Relaxed point defects in Ti2Sn3O10 (Cmm2)

Each is one defect in a periodic cell, named by the atoms that it adds and removes. Nearby atoms may have rearranged, and its site needn't be the most stable one. Unless it was free, the lattice is the bulk crystal's, which may come from another functional.

Mg in place of one Sn atom (MgO80Sn23Ti16, charge +1, atomic moments summing to 0.9 μB), loosely relaxed in r2SCAN:
120
Lattice="6.6335 -6.643 0 -6.6335 -6.643 0 0 0 -15.5516" pbc="T T T"
Sn -0.001 -9.964 -14.076
O -0.001 -12.043 -14.036
O -3.331 -8.718 -14.033
O 3.331 -8.718 -14.033
O -0.001 -7.886 -14.036
Sn -3.317 -6.643 -14.035
Sn 3.317 -6.643 -14.035
O 0 -5.395 -14.029
O -3.303 -4.567 -14.033
O 3.303 -4.567 -14.033
Sn 0 -3.321 -14.048
O 0 -1.248 -14.029
Ti -0.001 -6.643 -12.552
Ti -3.299 -3.321 -12.563
Ti 3.299 -3.321 -12.562
Ti -0.001 0.001 -12.552
O -1.361 -9.964 -12.547
O 1.361 -9.964 -12.55
O -4.666 -6.637 -12.491
O -1.969 -6.647 -12.49
O 1.968 -6.648 -12.491
O 4.665 -6.638 -12.49
O -1.348 -3.321 -12.505
O 1.346 -3.321 -12.506
Sn 0.003 -9.964 -11.059
O 0.002 -12.011 -10.986
O -3.323 -8.692 -10.99
O 3.318 -8.692 -10.989
O 0.001 -7.917 -10.986
O 0 -5.361 -10.995
O -3.315 -4.593 -10.989
O 3.31 -4.594 -10.99
Sn 0 -3.321 -10.968
O 0 -1.281 -10.995
Sn -3.318 -6.642 -10.932
Sn 3.315 -6.643 -10.932
O -1.3 -9.964 -9.434
O 1.294 -9.964 -9.424
Sn 0 -6.61 -9.366
Sn -3.295 -3.321 -9.382
Sn 3.289 -3.321 -9.384
Sn 0 -0.032 -9.366
O -4.582 -6.663 -9.295
O 4.582 -6.664 -9.297
O -2.052 -6.622 -9.298
O 2.052 -6.622 -9.295
O -1.27 -3.321 -9.33
O 1.266 -3.321 -9.327
Ti -0.01 -9.965 -8.148
Ti -0.005 -3.322 -7.901
O -0.005 -11.917 -7.811
O -0.005 -8.011 -7.811
Ti -3.315 -6.642 -7.801
Ti 3.319 -6.644 -7.801
O -0.002 -5.284 -7.775
O -0.002 -1.359 -7.775
O -3.234 -8.677 -7.738
O 3.238 -8.676 -7.737
O -3.396 -4.61 -7.737
O 3.399 -4.609 -7.738
O -4.645 -6.663 -6.388
O 4.644 -6.662 -6.386
O -1.989 -6.624 -6.386
O 1.989 -6.624 -6.388
O -1.281 -3.321 -6.359
O 1.279 -3.321 -6.362
Ti 0 -13.226 -6.268
O -0.685 -9.964 -6.283
O 0.722 -9.964 -6.29
Ti 0 -6.704 -6.269
Ti -3.075 -3.322 -6.315
Ti 3.071 -3.321 -6.316
O -3.275 -8.711 -4.855
O 3.274 -8.711 -4.854
O -3.36 -4.575 -4.854
O 3.358 -4.575 -4.855
O 0.002 -12.043 -4.827
O 0.002 -7.886 -4.827
Sn -3.318 -6.643 -4.797
Sn 3.315 -6.643 -4.798
O 0 -5.349 -4.809
O 0 -1.294 -4.808
Sn 0.001 -3.322 -4.733
Mg 0.007 -9.964 -4.438
Sn -0.001 -13.279 -3.168
Sn -3.286 -9.964 -3.155
Sn 3.288 -9.965 -3.153
O -4.601 -6.65 -3.195
O -2.033 -6.636 -3.196
Sn -0.001 -6.649 -3.168
O 2.032 -6.636 -3.195
O 4.6 -6.65 -3.196
O -1.313 -3.322 -3.178
O 1.314 -3.321 -3.177
O -1.319 -9.965 -3.081
O 1.322 -9.965 -3.076
Sn -0.001 -9.964 -1.568
Sn -3.317 -6.643 -1.578
Sn 3.316 -6.643 -1.578
Sn 0 -3.321 -1.574
O -0.001 -12.035 -1.514
O -3.347 -8.688 -1.516
O 3.348 -8.688 -1.515
O -0.001 -7.894 -1.514
O -0.001 -5.366 -1.541
O -3.285 -4.598 -1.515
O 3.286 -4.598 -1.516
O -0.001 -1.276 -1.541
Ti -0.001 -13.282 -0.014
O -1.361 -9.964 -0.023
O 1.36 -9.964 -0.023
O -4.666 -6.638 -0.019
O -1.968 -6.648 -0.019
Ti 0 -6.647 -0.015
O 1.968 -6.647 -0.019
O 4.665 -6.638 -0.019
Ti -3.309 -3.321 -0.019
O -1.346 -3.321 -0.022
O 1.345 -3.321 -0.023
Ti 3.307 -3.321 -0.019

Mg in place of one Sn atom (MgO80Sn23Ti16), loosely relaxed in r2SCAN:
120
Lattice="6.6335 -6.643 0 -6.6335 -6.643 0 0 0 -15.5516" pbc="T T T"
Ti -0.007 -6.672 -15.522
Mg 0.15 -9.768 -14.097
O 3.328 -8.723 -14.06
O -0.002 -5.345 -14.054
Sn -0.034 -3.246 -14.061
O -3.27 -8.734 -13.99
O -0.022 -7.822 -14.034
Sn 3.32 -6.669 -14.025
Sn -3.341 -6.647 -14.032
O -3.294 -4.572 -14.044
O 3.274 -4.593 -14.047
O -0.014 -1.028 -14.045
O -0.521 -11.521 -13.33
O -1.197 -10.39 -12.632
Ti -0.014 -6.609 -12.578
Ti 3.196 -3.394 -12.574
Ti 3.254 -9.965 -12.535
O 1.412 -9.893 -12.49
O -4.708 -6.603 -12.506
O -1.983 -6.618 -12.508
O 1.951 -6.647 -12.495
O -1.324 -3.257 -12.506
O 1.326 -3.267 -12.505
O 4.613 -6.744 -12.443
Ti 6.562 -6.602 -12.41
O -3.203 -8.726 -11.071
Sn 0.098 -9.974 -10.951
O 3.335 -8.709 -10.956
O -0.052 -7.94 -11.033
O 0.005 -5.367 -10.996
O -3.295 -4.605 -10.99
O 3.286 -4.61 -11.014
O -0.02 -1.246 -10.964
O 0.042 -12.015 -10.887
Sn -3.323 -6.655 -10.949
Sn 3.273 -6.674 -10.909
Sn -0.038 -3.323 -10.926
Sn -3.289 -9.964 -9.396
Sn -0.015 -6.669 -9.395
Sn -3.298 -3.339 -9.358
O -1.239 -9.977 -9.349
O 1.296 -9.955 -9.292
O -4.577 -6.694 -9.318
O 2.023 -6.667 -9.3
O -2.051 -6.65 -9.326
O 4.578 -6.635 -9.3
O -1.26 -3.327 -9.293
O 1.285 -3.288 -9.342
Sn 0.002 -0.01 -9.314
Ti -0.001 -9.949 -7.803
O -3.295 -8.653 -7.78
O 3.334 -8.644 -7.753
O -0.011 -7.97 -7.77
Ti -3.306 -6.657 -7.803
Ti 3.33 -6.651 -7.794
O 0.012 -5.328 -7.785
O -3.314 -4.66 -7.759
O 3.319 -4.642 -7.783
Ti 0.031 -3.356 -7.793
O 0.011 -11.959 -7.743
O 0.003 -1.337 -7.745
O -1.316 -9.962 -6.377
O 1.332 -9.953 -6.383
O -4.632 -6.659 -6.382
O -1.983 -6.648 -6.384
O 1.991 -6.64 -6.378
O 4.641 -6.64 -6.377
O -1.309 -3.336 -6.385
O 1.334 -3.332 -6.375
Ti 0.01 -0.014 -6.352
Ti -3.296 -9.976 -6.349
Ti 0.007 -6.634 -6.344
Ti -3.313 -3.326 -6.339
O 0.009 -11.996 -4.849
Sn 0.014 -9.952 -4.789
O -3.309 -8.695 -4.819
O 3.329 -8.695 -4.813
O 0.007 -7.914 -4.815
Sn -3.308 -6.644 -4.799
Sn 3.314 -6.643 -4.795
O 0 -5.382 -4.814
O -3.31 -4.592 -4.811
O 3.33 -4.591 -4.818
Sn 0.003 -3.327 -4.791
O 0 -1.27 -4.823
Sn -0.002 -13.241 -3.243
Sn -3.304 -9.958 -3.176
O -1.274 -9.982 -3.174
O 1.294 -9.985 -3.175
O -2.027 -6.657 -3.191
Sn 0 -6.663 -3.172
O -4.613 -6.64 -3.19
O 2.028 -6.639 -3.192
O 4.611 -6.63 -3.186
Sn -3.304 -3.313 -3.168
O -1.272 -3.33 -3.183
O 1.302 -3.33 -3.191
Sn -3.312 -6.63 -1.589
Sn 3.301 -6.634 -1.584
Sn 0.028 -3.4 -1.582
O -0.003 -1.307 -1.622
O -0.009 -12.042 -1.543
Sn 0.012 -9.97 -1.548
O -3.318 -8.68 -1.537
O 3.323 -8.677 -1.546
O 0.004 -7.919 -1.526
O 0.005 -5.408 -1.536
O -3.274 -4.594 -1.547
O 3.3 -4.584 -1.53
Ti -0.018 -0.167 -0.211
O 1.384 -10.019 -0.054
O -1.337 -3.251 -0.056
O -1.342 -9.96 -0.021
Ti 3.255 -9.973 -0.006
Ti -3.184 -9.949 -0.016
O -1.991 -6.655 -0.018
O 1.975 -6.655 -0.014
O -4.707 -6.612 -0.026
O 4.687 -6.614 -0.026
O 1.341 -3.224 -0.011

Mg in place of one Sn atom (MgO160Sn47Ti32, charge -2), loosely relaxed in r2SCAN:
240
Lattice="0 13.286 0 -13.267 6.643 0 0 0 15.5516" pbc="T T T"
O -0.001 1.258 1.547
O -3.32 2.08 1.516
Sn -6.634 3.321 1.519
Sn -0.001 3.308 1.522
O -3.327 4.569 1.52
O -6.64 5.398 1.514
O 0 5.397 1.518
Sn -9.956 6.642 1.51
Sn -3.323 6.642 1.52
O -6.641 7.887 1.514
O 0 7.888 1.518
O -9.947 8.723 1.515
O -3.326 8.716 1.52
Sn -6.634 9.964 1.519
Sn 0 9.977 1.522
O -9.942 11.212 1.52
O -3.321 11.205 1.515
O -6.627 12.041 1.514
O 0 12.028 1.547
Sn -9.944 13.285 1.52
Sn -3.311 13.286 1.511
O -6.627 14.53 1.514
O -9.941 15.359 1.52
O -9.947 17.847 1.516
Ti 0 0 2.957
Ti -3.314 3.324 3.022
Ti -6.641 6.643 3.021
Ti 0 6.642 3.024
Ti -9.954 9.967 3.021
Ti -3.314 9.962 3.021
Ti -6.627 13.286 3.021
Ti -9.954 16.604 3.022
O -5.289 3.322 3.058
O -1.354 3.338 3.062
O -11.283 6.643 3.062
O -8.603 6.642 3.053
O -4.671 6.643 3.059
O -1.974 6.643 3.058
O -1.354 9.948 3.062
O -11.914 9.98 3.062
O -7.978 9.965 3.058
O -5.289 9.963 3.058
O -11.293 13.286 3.058
O -8.597 13.285 3.059
O -4.665 13.286 3.053
O -1.985 13.285 3.062
O -11.914 16.59 3.062
O -7.978 16.606 3.058
O 0 1.274 4.566
O -3.324 2.054 4.555
Sn -6.634 3.321 4.624
Sn 0 3.313 4.628
O -3.329 4.595 4.554
O -6.638 5.371 4.553
O 0 5.372 4.556
Sn -9.953 6.642 4.627
Sn -3.322 6.643 4.625
O -6.637 7.914 4.553
O 0 7.913 4.556
O -9.945 8.696 4.555
O -3.329 8.69 4.554
Sn -6.634 9.964 4.624
Sn 0 9.972 4.628
O -9.939 11.238 4.554
O -3.323 11.232 4.555
O -6.63 12.014 4.553
O -0.001 12.01 4.565
Sn -9.946 13.285 4.625
Sn -3.315 13.286 4.627
O -6.63 14.557 4.553
O -9.939 15.333 4.554
O -9.944 17.874 4.555
Sn -0.001 -0.001 6.187
O -5.365 3.325 6.239
Sn -3.32 3.326 6.184
O -1.279 3.335 6.236
O -11.21 6.642 6.247
O -8.678 6.643 6.238
Sn -6.641 6.643 6.185
O -4.599 6.642 6.237
O -2.054 6.643 6.239
Sn 0 6.642 6.193
O -1.279 9.949 6.236
O -11.989 9.979 6.236
Sn -9.948 9.968 6.184
O -7.903 9.968 6.239
O -5.365 9.96 6.239
Sn -3.32 9.96 6.184
O -11.214 13.285 6.239
O -8.669 13.286 6.237
Sn -6.627 13.285 6.185
O -4.59 13.285 6.238
O -2.058 13.286 6.247
O -11.989 16.593 6.236
Sn -9.948 16.603 6.184
O -7.903 16.603 6.239
Ti -0.001 3.239 7.749
Ti 0 10.045 7.749
O -0.001 1.338 7.758
O -3.323 2.001 7.787
Ti -6.634 3.321 7.764
O -3.328 4.648 7.785
O -6.644 5.319 7.79
O 0 5.321 7.792
Ti -9.967 6.642 7.77
Ti -3.323 6.643 7.763
O -6.644 7.966 7.79
O 0 7.965 7.791
O -9.945 8.643 7.787
O -3.328 8.638 7.785
Ti -6.634 9.964 7.764
O -9.94 11.29 7.785
O -3.323 11.285 7.787
O 0 11.947 7.758
O -6.623 11.962 7.79
Ti -9.944 13.285 7.763
Ti -3.301 13.286 7.77
O -6.624 14.609 7.79
O -9.94 15.28 7.784
O -9.945 17.927 7.787
O -5.312 3.323 9.175
Ti -3.304 3.319 9.217
O -1.333 3.331 9.172
O -11.273 6.642 9.166
O -8.637 6.642 9.203
Ti -6.661 6.642 9.22
O -4.652 6.643 9.175
O -2.005 6.643 9.177
Ti 0 6.642 9.185
O -11.934 9.974 9.172
Ti -9.964 9.961 9.217
O -7.956 9.965 9.175
O -5.312 9.963 9.175
Ti -3.304 9.967 9.217
O -1.333 9.954 9.172
O -11.263 13.285 9.177
O -8.616 13.285 9.175
Ti -6.607 13.286 9.22
O -4.631 13.286 9.203
O -1.994 13.286 9.166
O -11.934 16.597 9.172
Ti -9.964 16.609 9.217
O -7.956 16.606 9.175
Ti 0 -0.001 9.377
O 0 1.289 10.694
O -3.321 2.061 10.737
O -3.327 4.594 10.745
O -6.629 5.371 10.743
O -0.001 5.371 10.74
O -6.629 7.914 10.743
O 0 7.914 10.74
O -9.947 8.704 10.737
O -3.328 8.691 10.745
O -9.939 11.237 10.745
O -3.321 11.224 10.737
O -6.639 12.014 10.743
O -0.001 11.996 10.695
O -6.639 14.557 10.743
O -9.94 15.334 10.745
O -9.946 17.867 10.737
Sn -6.634 3.321 10.76
Sn 0 3.318 10.759
Sn -9.995 6.642 10.795
Sn -3.325 6.643 10.76
Sn -6.634 9.964 10.76
Sn 0 9.967 10.759
Sn -9.943 13.285 10.76
Sn -3.272 13.286 10.795
Mg 0 -0.001 12.381
O -5.345 3.314 12.372
Sn -3.313 3.32 12.383
O -1.29 3.341 12.371
O -11.258 6.642 12.369
O -8.651 6.643 12.375
Sn -6.64 6.643 12.384
O -4.613 6.642 12.372
O -2.034 6.643 12.372
Sn 0 6.642 12.374
O -1.29 9.944 12.371
O -11.978 9.984 12.371
Sn -9.955 9.964 12.383
O -7.922 9.958 12.372
O -5.345 9.97 12.372
Sn -3.313 9.965 12.383
O -11.233 13.285 12.372
O -8.655 13.286 12.372
Sn -6.628 13.285 12.384
O -4.616 13.285 12.375
O -2.01 13.286 12.369
O -11.977 16.588 12.371
Sn -9.954 16.608 12.383
O -7.922 16.614 12.372
Sn -10.002 6.642 13.945
Sn -3.266 13.285 13.945
O -3.318 2.063 14.032
Sn -6.634 3.321 13.975
Sn -0.001 3.31 13.971
O -3.326 4.594 14.023
O -6.628 5.371 14.026
O -0.001 5.373 14.024
Sn -3.323 6.642 13.975
O -6.628 7.913 14.027
O 0.001 7.912 14.024
O -9.949 8.706 14.032
O -3.326 8.691 14.023
Sn -6.634 9.964 13.975
Sn 0 9.975 13.971
O -9.942 11.237 14.023
O -3.319 11.222 14.032
O -6.64 12.014 14.027
Sn -9.944 13.285 13.975
O -6.64 14.557 14.026
O -9.941 15.334 14.023
O -9.949 17.865 14.032
O -0.001 1.286 14.068
O 0 12 14.069
Ti 0 -0.001 15.391
O -5.288 3.321 15.532
Ti -3.312 3.318 15.549
O -1.354 3.346 15.536
O -11.292 6.643 15.538
O -8.612 6.641 15.51
Ti -6.656 6.642 15.547
O -4.67 6.642 15.533
O -1.972 6.642 15.533
Ti 0 6.642 15.549
O -1.353 9.94 15.536
O -11.914 9.988 15.536
Ti -9.956 9.961 15.549
O -7.979 9.965 15.533
O -5.288 9.963 15.533
Ti -3.311 9.967 15.549
O -11.295 13.285 15.533
O -8.598 13.286 15.533
Ti -6.611 13.286 15.547
O -4.655 13.287 15.51
O -1.976 13.285 15.539
O -11.913 16.582 15.536
Ti -9.956 16.61 15.549
O -7.979 16.607 15.533
